Relaxed point defects in In2Re3Se6 (C2/c)

Each is one defect in a periodic cell, named by the atoms that it adds and removes. Nearby atoms may have rearranged, and its site needn't be the most stable one. Unless it was free, the lattice is the bulk crystal's, which may come from another functional.

One interstitial H atom (HIn16Re24Se48, charge +1), loosely relaxed in r2SCAN:
89
Lattice="0 9.913 0 -0.3658 0 12.328 17.4146 0 -0.2753" pbc="T T T"
In 15.502 2.364 -0.225
In 6.905 7.48 -0.008
Re 11.52 8.415 0.089
Se 15.978 8.538 0.122
Re 2.857 3.502 0.24
Se 7.312 3.62 0.23
Se 12.979 0.524 0.616
Se 4.322 5.51 0.778
Re 12.32 6.023 0.802
Se 9.422 9.762 0.801
Re 3.683 1.111 0.898
Se 0.762 4.86 0.953
Re 13.776 8.141 1.374
Re 5.132 3.22 1.5
H 2.942 7.944 1.468
Se 5.917 0.869 2.047
Se 14.549 5.803 1.966
Se 11.095 4.13 2.195
Se 2.524 9.116 2.307
Se 11.579 7.706 2.516
In 16.805 0.924 2.574
Se 2.94 2.744 2.656
In 8.567 5.847 2.805
In 17.306 6.959 2.83
In 8.64 2.074 2.969
Se 14.358 2.774 3.261
Se 5.712 7.729 3.4
Se 14.787 9.047 3.628
Se 6.191 4.139 3.745
Se 11.379 0.866 3.846
Se 2.729 5.851 3.954
Re 12.161 3.201 4.428
Re 3.52 8.177 4.555
Re 13.618 1.077 4.992
Se 16.56 4.796 4.964
Re 4.964 6.053 5.121
Se 7.87 9.785 5.097
Se 12.98 5.492 5.172
Se 4.316 0.561 5.282
Re 14.44 3.469 5.69
Se 9.992 3.585 5.699
Re 5.775 8.45 5.82
Se 1.323 8.575 5.782
In 10.359 7.436 5.917
In 1.741 2.53 6.01
In 15.482 7.426 6.074
In 6.819 2.536 6.203
Se 15.823 1.378 6.255
Re 11.365 1.504 6.285
Se 7.143 6.367 6.407
Re 2.69 6.491 6.396
Se 12.827 9.387 6.793
Se 4.149 4.462 6.926
Se 9.267 0.178 7.021
Re 12.18 3.892 6.98
Se 0.57 5.178 7.143
Re 3.5 8.885 7.09
Re 13.64 1.766 7.538
Re 4.962 6.757 7.669
Se 14.42 4.096 8.132
Se 10.924 5.784 8.346
Se 5.73 9.1 8.254
Se 2.239 0.873 8.464
In 17.067 9.111 8.642
Se 11.455 2.212 8.708
Se 2.772 7.213 8.814
In 8.45 7.859 9.132
In -0.15 2.908 9.174
In 8.493 4.067 9.167
Se 14.16 7.149 9.427
Se 5.467 2.275 9.529
Se 14.683 0.792 9.746
Se 6.003 5.824 9.896
Se 11.209 9.054 9.981
Se 2.521 4.183 10.137
Re 11.966 6.711 10.573
Re 3.285 1.823 10.694
Se 16.293 5.043 11.139
Re 13.431 8.829 11.147
Se 7.671 0.225 11.204
Re 4.757 3.936 11.28
Se 12.771 4.416 11.338
Se 4.086 9.436 11.429
In 0.918 7.236 11.518
Se 9.777 6.331 11.83
Re 5.566 1.539 11.947
Re 14.226 6.44 11.858
Se 1.116 1.432 11.968
In 10.114 2.515 12.061

One interstitial H atom (HIn16Re24Se48, charge -1), loosely relaxed in r2SCAN:
89
Lattice="0 9.913 0 -0.3658 0 12.328 17.4146 0 -0.2753" pbc="T T T"
In 6.894 7.388 -0.003
Re 11.526 8.464 0.084
Se 15.968 8.614 0.08
In 15.72 2.411 0.231
Re 2.792 3.445 0.209
Se 7.255 3.566 0.252
Se 12.987 0.587 0.589
Se 4.241 5.47 0.743
Re 12.349 6.073 0.762
Se 9.437 9.814 0.819
Re 3.6 1.061 0.932
Se 0.639 4.729 0.903
Re 13.802 8.202 1.341
Re 5.057 3.185 1.5
H 16.84 1.433 1.597
Se 14.59 5.859 1.902
Se 5.831 0.845 2.097
Se 11.104 4.166 2.139
Se 2.373 9.093 2.342
Se 11.623 7.733 2.507
Se 2.854 2.751 2.645
In 8.519 5.831 2.844
In 8.586 2.053 2.966
In -0.054 7.042 3.022
Se 14.346 2.796 3.234
Se 5.626 7.696 3.398
In 0.171 0.846 3.572
Se 14.876 9.142 3.576
Se 6.112 4.113 3.74
Se 11.381 0.891 3.789
Se 2.655 5.802 3.996
Re 12.144 3.23 4.376
Re 3.437 8.141 4.563
Re 13.616 1.112 4.952
Se 16.504 4.901 4.975
Se 12.938 5.527 5.124
Re 4.902 6.02 5.134
Se 7.814 9.755 5.069
Se 4.243 0.528 5.307
Se 9.952 3.6 5.636
Re 14.408 3.514 5.655
Re 5.711 8.414 5.819
Se 1.263 8.51 5.828
In 10.325 7.435 5.86
In 15.51 7.56 6.016
In 1.619 2.485 6.06
Re 11.34 1.527 6.229
In 6.721 2.503 6.18
Se 15.788 1.447 6.253
Se 7.1 6.338 6.402
Re 2.642 6.444 6.434
Se 12.804 9.42 6.749
Re 12.132 3.922 6.929
Se 9.243 0.179 6.969
Se 4.116 4.425 6.953
Re 3.45 8.841 7.117
Se 0.506 5.174 7.178
Re 13.604 1.804 7.502
Re 4.921 6.72 7.682
Se 14.363 4.152 8.088
Se 10.891 5.823 8.321
Se 5.693 9.061 8.257
Se 2.201 0.813 8.468
Se 11.405 2.243 8.654
Se 2.732 7.165 8.852
In 17.058 9.076 8.9
In 8.474 4.049 9.144
In 8.467 7.851 9.085
In 16.967 2.97 9.211
Se 14.128 7.226 9.371
Se 5.447 2.197 9.557
Se 14.662 0.853 9.705
Se 5.965 5.773 9.911
Se 11.174 9.124 9.979
Se 2.486 4.077 10.099
Re 11.956 6.773 10.55
Re 3.25 1.744 10.699
Se 16.43 5.383 11.003
Re 13.417 8.9 11.11
Se 7.603 0.132 11.265
Re 4.706 3.872 11.279
Se 12.802 4.496 11.276
Se 4.057 9.367 11.472
Se 9.781 6.38 11.825
Re 14.245 6.523 11.799
Se 1.072 1.342 11.942
Re 5.511 1.481 11.986
In 10.17 2.558 12.054
In 1.317 7.493 12.112

One interstitial H atom (HIn16Re24Se48, atomic moments summing to 0.7 μB), loosely relaxed in r2SCAN:
89
Lattice="0 9.913 0 -0.3658 0 12.328 17.4146 0 -0.2753" pbc="T T T"
In 6.904 7.382 -0.012
Re 11.538 8.484 0.104
Se 15.984 8.617 0.089
In 15.728 2.456 0.164
Re 2.8 3.457 0.199
Se 7.258 3.557 0.226
Se 13.009 0.6 0.604
Se 4.258 5.48 0.714
Re 12.349 6.093 0.791
Se 9.443 9.835 0.82
Re 3.596 1.078 0.932
Se 0.669 4.752 0.91
Re 13.82 8.219 1.359
Re 5.068 3.195 1.483
H 16.871 1.625 1.752
Se 14.588 5.873 1.932
Se 5.828 0.855 2.09
Se 11.088 4.193 2.159
Se 2.33 9.136 2.373
Se 11.641 7.765 2.53
Se 2.871 2.777 2.636
In 8.541 5.88 2.84
In 8.585 2.071 2.967
In -0.023 6.963 2.987
Se 14.321 2.814 3.235
Se 5.611 7.72 3.384
In 0.179 0.769 3.554
Se 14.919 9.171 3.593
Se 6.142 4.133 3.708
Se 11.374 0.909 3.798
Se 2.675 5.794 3.959
Re 12.132 3.247 4.389
Re 3.426 8.134 4.565
Re 13.611 1.13 4.956
Se 16.465 4.941 4.968
Se 12.931 5.543 5.141
Re 4.915 6.02 5.106
Se 7.805 9.76 5.076
Se 4.224 0.52 5.318
Re 14.398 3.528 5.658
Se 9.946 3.613 5.657
Se 1.246 8.449 5.843
Re 5.705 8.413 5.815
In 10.314 7.44 5.872
In 15.472 7.577 6.027
In 1.546 2.277 6.063
Re 11.336 1.539 6.239
In 6.742 2.512 6.173
Se 15.786 1.462 6.253
Se 7.105 6.343 6.381
Re 2.656 6.398 6.407
Se 12.804 9.432 6.753
Re 12.13 3.933 6.944
Se 4.142 4.399 6.911
Se 9.235 0.191 6.976
Se 0.612 4.937 7.062
Re 3.439 8.808 7.112
Re 13.601 1.816 7.509
Re 4.925 6.697 7.663
Se 14.366 4.161 8.096
Se 10.892 5.83 8.344
Se 5.679 9.036 8.258
Se 2.167 0.778 8.466
Se 11.407 2.248 8.666
Se 2.731 7.118 8.831
In 16.977 9.04 8.873
In 8.467 4.043 9.111
In 8.476 7.862 9.09
In 16.981 2.96 9.182
Se 14.133 7.223 9.393
Se 5.435 2.176 9.543
Se 14.66 0.866 9.72
Se 5.978 5.755 9.888
Se 11.185 9.132 9.996
Se 2.486 4.074 10.083
Re 11.96 6.783 10.573
Re 3.241 1.742 10.694
Se 16.398 5.328 11.03
Re 13.428 8.906 11.129
Se 7.603 0.129 11.267
Re 4.711 3.866 11.256
Se 12.793 4.502 11.311
Se 4.039 9.365 11.48
Se 9.787 6.407 11.849
Re 14.245 6.526 11.824
Se 1.062 1.36 11.944
Re 5.505 1.477 11.976
In 10.147 2.581 12.059
In 1.328 7.491 12.071
